Relaxed surfaces of LaGdO2 (R-3m)

Miller indices refer to the conventional cell with roughly a = 3.5 Å, c = 17.7 Å. A slab's termination, or an adsorbate's site, needn't be the most stable one. Unless it was free, the lattice is the bulk crystal's, which may come from another functional.

A (10-14) slab (8 Gd, 8 La and 16 O atoms), relaxed in RPBE:
32
Lattice="7.1145 0 0 3.5573 7.302 0 0 0 23.5625" pbc="T T F"
O 3.558 3.755 7.847
O 7.115 3.755 7.847
La 1.779 1.788 8.025
La 5.337 1.788 8.025
Gd 5.338 5.336 8.009
Gd 8.896 5.336 8.009
O 3.555 6.993 8.136
O 7.112 6.993 8.136
O 5.337 5.492 10.298
O 8.894 5.492 10.298
La 3.558 3.447 10.509
La 7.115 3.447 10.509
Gd 3.558 7.142 10.502
Gd 7.116 7.142 10.502
O 1.781 1.437 10.607
O 5.338 1.437 10.607
O 3.555 7.234 12.955
O 7.113 7.234 12.955
Gd 1.778 1.53 13.06
Gd 5.335 1.53 13.06
La 5.336 5.225 13.053
La 8.893 5.225 13.053
O 3.556 3.18 13.265
O 7.113 3.18 13.265
O 1.781 1.679 15.426
O 5.338 1.679 15.426
La 3.557 6.884 15.537
La 7.114 6.884 15.537
Gd 3.555 3.335 15.554
Gd 7.112 3.335 15.554
O 5.335 4.917 15.716
O 8.892 4.917 15.716

A (10-14) slab with N added as an adsorbate (8 Gd, 8 La, 1 N and 16 O atoms, net moment 0.1 μB), relaxed in RPBE with the first 16 atoms held:
33
Lattice="7.1145 0 0 3.5573 7.302 0 0 0 23.5625" pbc="T T F"
O 3.558 3.755 6.597
O 7.115 3.755 6.597
La 1.779 1.788 6.775
La 5.337 1.788 6.775
Gd 5.338 5.336 6.759
Gd 8.896 5.336 6.759
O 3.555 6.993 6.886
O 7.112 6.993 6.886
O 5.337 5.492 9.048
O 8.894 5.492 9.048
La 3.558 3.447 9.259
La 7.115 3.447 9.259
Gd 3.558 7.142 9.252
Gd 7.116 7.142 9.252
O 1.781 1.437 9.357
O 5.338 1.437 9.357
O 3.552 7.217 11.708
Gd 1.766 1.631 11.793
Gd 5.348 1.631 11.792
La 5.309 5.17 11.784
La 8.919 5.169 11.789
O 3.557 3.233 11.866
O 7.115 3.229 11.855
O 7.112 7.205 11.862
O 1.841 1.356 14.099
O 5.271 1.359 14.097
O 5.361 5.397 14.325
O 8.878 5.404 14.344
La 7.115 6.934 14.409
La 7.112 0.234 15.025
Gd 1.759 3.276 15.319
Gd 5.349 3.285 15.304
N 7.111 2.314 16.074
